Relaxed surfaces of Ag2O3 (Fdd2)

Miller indices refer to the conventional cell with roughly a = 12.9 Å, b = 10.5 Å, c = 3.7 Å. A slab's termination, or an adsorbate's site, needn't be the most stable one. Unless it was free, the lattice is the bulk crystal's, which may come from another functional.

A (110) slab (16 Ag and 24 O atoms), relaxed in r2SCAN:
40
Lattice="7.3882 0 0 0 8.317 0 0 0 22.5429" pbc="T T F"
O 0.285 5.93 6.91
O 1.626 0.445 7.215
Ag 1.688 6.863 7.908
Ag 6.25 5.694 8.214
O 2.33 3.145 8.402
O 5.941 3.493 8.432
Ag 2.796 1.23 8.617
Ag 6.424 1.4 8.691
O 3.383 7.606 8.697
O 6.692 7.614 8.802
O 1.398 5.697 9.599
Ag 1.049 3.703 9.807
Ag 4.525 3.747 9.835
O 5.042 5.642 9.836
O 4.198 1.778 9.986
O 0.655 1.767 10.097
Ag 0.05 6.97 10.566
Ag 3.732 6.974 10.578
O 2.497 0 11.271
O 6.206 0 11.271
O 3.242 4.159 11.271
O 7.203 4.159 11.271
Ag 0.05 1.347 11.977
Ag 3.732 1.343 11.965
O 0.655 6.55 12.446
O 4.198 6.539 12.557
O 5.042 2.675 12.707
Ag 1.049 4.614 12.736
Ag 4.525 4.57 12.707
O 1.398 2.62 12.944
O 6.692 0.703 13.741
O 3.383 0.711 13.845
Ag 6.424 6.917 13.852
Ag 2.796 7.087 13.926
O 5.941 4.824 14.111
O 2.33 5.172 14.141
Ag 6.25 2.623 14.329
Ag 1.688 1.454 14.635
O 1.626 7.872 15.328
O 0.285 2.387 15.632

A (110) slab with H added as an adsorbate (16 Ag, 1 H and 24 O atoms), relaxed in r2SCAN with the first 22 atoms held:
41
Lattice="7.3882 0 0 0 8.317 0 0 0 22.5429" pbc="T T F"
O 0.285 5.93 5.66
O 1.626 0.445 5.965
Ag 1.688 6.863 6.658
Ag 6.25 5.694 6.964
O 2.33 3.145 7.152
O 5.941 3.493 7.182
Ag 2.796 1.23 7.367
Ag 6.424 1.4 7.441
O 3.383 7.606 7.447
O 6.692 7.614 7.552
O 1.398 5.697 8.349
Ag 1.049 3.703 8.557
Ag 4.525 3.747 8.585
O 5.042 5.642 8.586
O 4.198 1.778 8.736
O 0.655 1.767 8.847
Ag 0.05 6.97 9.316
Ag 3.732 6.974 9.328
O 2.497 0 10.021
O 6.206 0 10.021
O 3.242 4.159 10.021
O 7.203 4.159 10.021
Ag 0.063 1.339 10.725
Ag 3.743 1.34 10.695
O 0.654 6.532 11.205
O 4.141 6.523 11.338
O 5.054 2.674 11.428
Ag 4.529 4.565 11.444
Ag 0.998 4.597 11.506
O 1.408 2.624 11.676
O 6.746 0.711 12.51
Ag 6.34 6.935 12.527
O 3.425 0.739 12.588
Ag 2.811 7.162 12.765
O 5.904 4.827 12.885
Ag 6.256 2.634 13.053
O 2.227 5.208 13.083
Ag 1.72 1.505 13.371
H 1.735 5.137 13.915
O 1.793 7.987 14.233
O 0.315 2.475 14.353

A (110) slab with H added as an adsorbate (16 Ag, 1 H and 24 O atoms), relaxed in HSE06+D4 with the first 22 atoms held:
41
Lattice="7.3882 0 0 0 8.317 0 0 0 22.5429" pbc="T T F"
O 0.285 5.93 5.66
O 1.626 0.445 5.965
Ag 1.688 6.863 6.658
Ag 6.25 5.694 6.964
O 2.33 3.145 7.152
O 5.941 3.493 7.182
Ag 2.796 1.23 7.367
Ag 6.424 1.4 7.441
O 3.383 7.606 7.447
O 6.692 7.614 7.552
O 1.398 5.697 8.349
Ag 1.049 3.703 8.557
Ag 4.525 3.747 8.585
O 5.042 5.642 8.586
O 4.198 1.778 8.736
O 0.655 1.767 8.847
Ag 0.05 6.97 9.316
Ag 3.732 6.974 9.328
O 2.497 0 10.021
O 6.206 0 10.021
O 3.242 4.159 10.021
O 7.203 4.159 10.021
Ag 0.041 1.335 10.687
Ag 3.728 1.342 10.662
O 0.587 6.511 11.205
O 4.116 6.508 11.296
Ag 4.523 4.57 11.405
O 4.982 2.686 11.46
Ag 0.976 4.586 11.483
O 1.323 2.626 11.662
O 6.709 0.663 12.42
Ag 6.313 6.921 12.433
O 3.383 0.731 12.52
Ag 2.802 7.165 12.716
O 5.93 4.917 12.776
Ag 6.219 2.547 13.031
O 2.206 5.237 13.033
Ag 1.694 1.466 13.305
H 1.749 5.163 13.879
O 1.807 7.985 14.172
O 0.249 2.326 14.305
